Relaxed surfaces of Cs6MgTl6Sn6 (R-3)

Miller indices refer to the conventional cell with roughly a = 16.3 Å, c = 10.3 Å. A slab's termination, or an adsorbate's site, needn't be the most stable one. Unless it was free, the lattice is the bulk crystal's, which may come from another functional.

A (10-11) slab (12 Cs, 2 Mg, 12 Sn and 12 Tl atoms), relaxed in r2SCAN:
38
Lattice="10.0678 0 0 -3.3149 9.5064 0 0 0 32.8127" pbc="T T F"
Cs -1.361 5.675 8.507
Tl -2.608 9.185 9.066
Cs 5.619 2.412 9.544
Tl 4.32 9.005 10.301
Sn -0.611 2.288 10.438
Cs 2.259 5.745 10.808
Sn 2.303 1.557 11.174
Tl 6.325 6.526 11.163
Sn -0.831 7.955 11.63
Mg -3.29 9.502 12.244
Sn 7.64 1.55 12.9
Tl 0.441 2.99 13.409
Sn 4.479 7.986 13.392
Cs 4.589 3.905 13.616
Sn 7.431 7.222 14.075
Tl 2.546 0.398 14.194
Cs 1.267 6.435 14.972
Tl 9.463 0.41 15.373
Cs 7.876 4.078 16.315
Cs 5.629 0.762 16.498
Tl 4.043 4.43 17.44
Cs -1.144 7.911 17.841
Tl 0.892 4.442 18.619
Sn 2.759 7.124 18.738
Cs 8.917 0.935 19.196
Tl 2.997 1.85 19.404
Sn 5.712 6.36 19.421
Sn 5.865 3.29 19.913
Mg 3.413 4.844 20.568
Sn 0.954 6.392 21.183
Sn 1.135 3.283 21.639
Tl 3.866 7.82 21.65
Cs -2.136 8.601 22.004
Sn 4.049 2.552 22.374
Tl 5.871 5.342 22.512
Cs 7.886 2.428 23.269
Tl 2.731 5.161 23.746
Cs 1.484 8.671 24.306

A (11-20) slab (12 Cs, 2 Mg, 12 Sn and 12 Tl atoms), relaxed in r2SCAN:
38
Lattice="10.1901 0 0 -3.3967 9.4775 0 0 0 32.6851" pbc="T T F"
Cs 8.184 3.73 8.448
Sn 9.518 0.35 9.337
Cs 0.957 6.877 9.575
Tl 2.415 0.44 10.187
Sn 7.319 7.164 10.376
Cs 4.444 3.765 10.706
Tl 4.259 7.854 11.073
Sn 0.425 2.74 11.189
Tl 7.553 1.702 11.632
Mg 6.767 9.451 12.223
Tl -0.827 7.702 12.875
Sn 6.338 6.684 13.302
Tl 2.508 1.544 13.416
Cs 2.275 5.506 13.697
Sn -0.579 2.25 14.097
Tl 4.299 9.057 14.234
Cs 5.662 3.218 14.928
Sn -2.783 9.026 15.1
Cs -1.123 5.446 16.266
Cs 1.123 8.771 16.419
Sn 2.783 5.191 17.585
Cs 7.924 1.521 17.757
Tl 5.891 5.159 18.451
Sn 3.976 2.488 18.588
Cs -2.275 8.71 18.988
Tl 0.888 3.195 19.269
Sn 3.852 7.532 19.383
Tl 0.827 6.514 19.81
Mg 3.423 4.766 20.462
Tl 6.034 3.037 21.053
Sn 2.971 1.999 21.496
Tl 5.931 6.362 21.612
Cs 9.143 0.974 21.979
Sn 2.871 7.053 22.309
Tl 0.981 4.298 22.498
Cs -0.957 7.34 23.11
Sn 4.069 4.388 23.348
Cs 5.403 1.009 24.237

A (02-21) slab (12 Cs, 2 Mg, 12 Sn and 12 Tl atoms), relaxed in r2SCAN with the first 10 atoms held:
38
Lattice="11.6607 0 0 -0.1062 11.6603 0 0 0 27.5822" pbc="T T F"
Sn 9.016 11.587 12.432
Tl 2.702 0.033 12.598
Cs 11.54 5.819 12.881
Sn 11.611 1.533 13.429
Tl 11.546 9.915 13.562
Tl 5.839 7.523 14.02
Sn 5.88 4.244 14.153
Cs 5.845 11.619 14.701
Tl 3.129 5.744 14.985
Sn 8.368 5.851 15.15
Tl 0.059 1.763 8.052
Cs -0.048 6.115 8.346
Sn -0.02 10.127 8.283
Tl 8.849 11.603 9.069
Sn 2.571 0.077 9.321
Cs 5.716 9.67 10.514
Cs 5.831 1.972 10.73
Mg 11.642 0.023 10.81
Tl 1.634 8.983 10.827
Sn 10.037 9.101 10.792
Sn 1.536 2.548 10.921
Tl 9.946 2.672 10.884
Cs 3.646 5.723 11.349
Cs 7.914 5.903 11.329
Cs 2.185 0.055 16.233
Cs 9.47 11.535 16.253
Tl 7.545 3.105 16.698
Sn 4.295 3.23 16.661
Mg 5.849 5.754 16.772
Sn 7.348 8.336 16.79
Tl 4.09 8.455 16.755
Cs -0.001 3.805 16.852
Cs 0.009 7.767 17.069
Sn 3.26 5.701 18.261
Tl 8.536 5.834 18.513
Cs 5.773 11.323 19.236
Sn 5.744 7.311 19.299
Tl 5.771 4.015 19.53

A (12-32) slab (18 Cs, 3 Mg, 18 Sn and 18 Tl atoms), relaxed in r2SCAN with the first 27 atoms held:
57
Lattice="11.6607 0 0 -5.9366 18.3865 0 0 0 29.9765" pbc="T T F"
Sn 9.229 4.021 12.79
Tl 2.808 4.175 12.913
Sn 5.987 8.661 13.054
Cs 2.057 16.533 13.106
Sn 0.056 5.861 13.226
Cs -1.951 16.375 13.174
Tl 3.235 10.348 13.366
Sn -3.186 10.501 13.489
Sn -4.19 13.364 14.235
Tl 4.191 13.488 14.183
Tl 0.097 2.793 14.392
Cs 0.096 12.853 14.434
Cs 6.057 4.771 14.932
Mg 5.937 10.925 14.988
Cs 5.816 17.08 15.044
Cs 0.117 8.997 15.543
Tl 6.052 0.67 15.584
Sn 4.403 8.486 15.741
Tl 7.682 8.362 15.793
Sn 3.399 11.349 16.487
Tl -3.023 11.503 16.61
Cs 2.163 5.475 16.803
Sn 0.156 15.989 16.751
Cs 9.816 5.317 16.871
Sn 5.887 13.189 16.923
Tl -2.595 17.675 17.063
Sn 2.644 17.829 17.186
Tl 0.142 4.32 8.062
Sn 0.195 1.265 9.378
Tl 9.052 2.876 9.621
Sn 2.651 3.112 9.828
Cs 5.643 6.007 10.08
Tl -1.735 6.049 10.437
Sn 1.651 5.954 10.529
Cs 5.859 16.073 10.512
Cs -0.017 9.267 10.951
Mg 0.065 3.563 11.249
Cs 5.922 1.954 11.677
Tl 5.965 11.718 11.795
Sn 10.244 1.09 12.081
Tl 1.846 1.006 12.171
Tl 4.315 2.451 17.833
Sn 7.578 2.345 17.915
Tl 5.949 10.057 18.11
Cs 0.24 1.753 18.195
Cs 0.211 12.668 18.484
Mg 0.133 18.29 18.742
Cs 6.001 5.84 19.231
Sn -1.446 15.907 19.5
Cs 5.953 16.514 19.541
Tl 1.856 15.837 19.591
Cs 3.826 12.528 20.117
Cs -3.499 12.682 20.061
Sn 3.495 0.37 20.175
Tl 8.762 0.579 20.368
Sn 5.975 2.215 20.617
Tl 0.066 17.553 21.966
